Relaxed surfaces of AlRh2S4 (C2/m)

Miller indices refer to the conventional cell with roughly a = 10.4 Å, b = 10.9 Å, c = 6.3 Å, beta = 107.7°. A slab's termination, or an adsorbate's site, needn't be the most stable one. Unless it was free, the lattice is the bulk crystal's, which may come from another functional.

A (100) slab (9 Al, 18 Rh and 36 S atoms), relaxed in r2SCAN+rVV10:
63
Lattice="6.2671 0 0 0 10.8379 0 0 0 27.4679" pbc="T T F"
S 5.808 2.14 7.084
S 5.808 8.698 7.084
S 2.763 3.603 7.321
S 5.906 5.419 7.257
S 2.763 7.235 7.321
Rh 1.657 1.59 7.56
Rh 1.657 9.248 7.56
Rh 5.474 0 7.796
S 3.188 0 7.893
Al 4.81 3.788 8.528
Al 1.641 5.419 8.53
Al 4.81 7.05 8.528
S 0.019 0 9.811
S 3.672 5.419 9.879
S 0.5 3.714 9.985
S 0.5 7.124 9.985
Rh 3.999 0 10.192
Rh 1.529 1.606 10.164
S 3.695 2.313 10.243
S 3.695 8.525 10.243
Rh 1.529 9.232 10.164
S 4.279 3.152 12.175
Rh 3.964 5.419 12.236
S 4.279 7.686 12.175
Rh 0.166 3.906 12.366
Rh 0.166 6.932 12.366
S 4.221 0 12.495
S 1.151 1.755 12.481
S 1.151 9.083 12.481
S 1.733 5.419 12.904
Al 0 0 13.734
Al 3.134 1.698 13.734
Al 3.134 9.14 13.734
S 4.534 5.419 14.564
S 2.046 0 14.973
S 5.116 1.755 14.986
S 5.116 9.083 14.986
Rh 6.101 3.906 15.102
Rh 6.101 6.932 15.102
Rh 2.303 5.419 15.232
S 1.988 3.152 15.293
S 1.988 7.686 15.293
S 2.572 2.313 17.225
S 2.572 8.525 17.225
Rh 2.269 0 17.276
Rh 4.738 1.606 17.304
Rh 4.738 9.232 17.304
S 5.767 3.714 17.483
S 5.767 7.124 17.483
S 2.595 5.419 17.589
S 6.248 0 17.657
Al 1.457 3.788 18.94
Al 4.626 5.419 18.938
Al 1.457 7.05 18.94
S 3.079 0 19.575
Rh 0.793 0 19.671
Rh 4.61 1.59 19.908
Rh 4.61 9.248 19.908
S 3.504 3.603 20.147
S 3.504 7.235 20.147
S 0.361 5.419 20.21
S 0.459 2.14 20.384
S 0.459 8.698 20.384

A (010) slab (6 Al, 12 Rh and 24 S atoms), relaxed in r2SCAN+rVV10:
42
Lattice="6.2671 0 0 -2.9082 10.0593 0 0 0 24.3235" pbc="T T F"
S 3.282 4.413 7.283
S 0.077 5.646 7.283
S 1.227 1.323 7.569
S 2.132 8.736 7.569
Al 3.134 0 7.908
Rh 1.268 3.743 7.969
Rh 2.091 6.316 7.969
Al 0 0 9.201
S 4.282 1.362 9.271
S -0.923 8.697 9.271
Rh 3.849 3.722 9.507
Rh -0.49 6.338 9.507
S -0.144 4.094 9.689
S 3.502 5.966 9.689
Al 3.134 0 10.955
S 1.151 1.274 11.047
S 2.208 8.786 11.047
Rh 1.491 3.693 11.15
Rh 1.868 6.367 11.15
S 3.682 3.487 11.805
S -0.323 6.572 11.805
S 4.264 1.543 12.519
S -0.905 8.516 12.519
Rh 0.188 1.337 13.174
Rh 3.171 8.722 13.174
S 0.529 3.756 13.276
S 2.83 6.303 13.276
Al -1.454 5.03 13.368
S 1.823 0.936 14.635
S 1.536 9.123 14.635
Rh 4.098 1.308 14.817
Rh -0.739 8.751 14.817
S 3.665 3.667 15.052
Al 1.679 5.03 15.123
S -0.306 6.392 15.052
Rh 0.412 1.286 16.355
Al -1.454 5.03 16.415
Rh 2.947 8.773 16.355
S 0.452 3.706 16.754
S 2.906 6.353 16.754
S 4.664 0.616 17.04
S -1.305 9.443 17.04

A (22-1) slab (9 Al, 18 Rh and 36 S atoms), relaxed in r2SCAN+rVV10:
63
Lattice="7.5817 0 0 -2.941 12.8 0 0 0 24.999" pbc="T T F"
S -0.633 10.305 7.126
Rh 0.639 12.159 7.416
S 2.158 10.406 7.581
S 2.753 1.487 7.692
S -2.889 12.628 7.939
S 5.814 2.751 8.178
Al 0.493 2.09 8.447
Rh 0.597 8.973 8.49
S 0.94 4.355 8.687
Rh -1.301 11.314 8.95
S 3.986 5.617 9.071
Al 6.217 4.803 9.166
S -1.022 7.386 9.284
Rh 2.986 11.669 9.267
Rh 4.36 1.278 9.443
Al 4.327 7.737 9.785
S 4.577 10.159 10.021
S 2.01 8.294 10.148
S 0.134 12.357 10.412
Rh 2.322 4.576 10.624
S 0.248 1.804 10.744
S 6.033 0.548 10.846
Rh 1.183 10.378 10.772
S 3.397 2.663 11.045
S 1.441 6.547 11.33
S 6.327 4.752 11.45
Al -0.875 7.057 11.711
Rh 2.029 0.991 11.942
S 4.453 7.695 12.083
Rh 0.492 3.425 12.31
S -0.434 9.327 12.265
Al 4.805 9.992 12.5
Rh 4.478 3.758 12.689
S 2.463 10.656 12.734
S -2.424 12.288 12.916
Rh 2.94 6.192 13.057
Al 5.845 0.126 13.288
S 6.225 2.431 13.549
S 3.529 0.636 13.669
S 1.573 4.52 13.954
S -1.063 6.635 14.153
Rh 0.845 9.605 14.227
S 4.721 5.379 14.255
Rh 2.648 2.607 14.375
S 1.895 7.626 14.587
S 0.019 11.689 14.851
S 5.034 9.824 14.978
Al -2.299 12.246 15.214
Rh 0.61 5.905 15.556
Rh -0.957 8.314 15.732
S 3.051 12.597 15.715
Al 6.335 2.38 15.833
S 0.983 1.566 15.928
Rh 3.33 8.669 16.049
S 4.029 2.828 16.312
Rh 1.432 11.01 16.509
Al 4.477 5.093 16.552
S -0.844 4.432 16.821
S 4.918 7.355 17.06
S 2.216 5.696 17.307
S -0.13 9.577 17.418
Rh 1.389 7.824 17.583
S 2.662 9.678 17.873
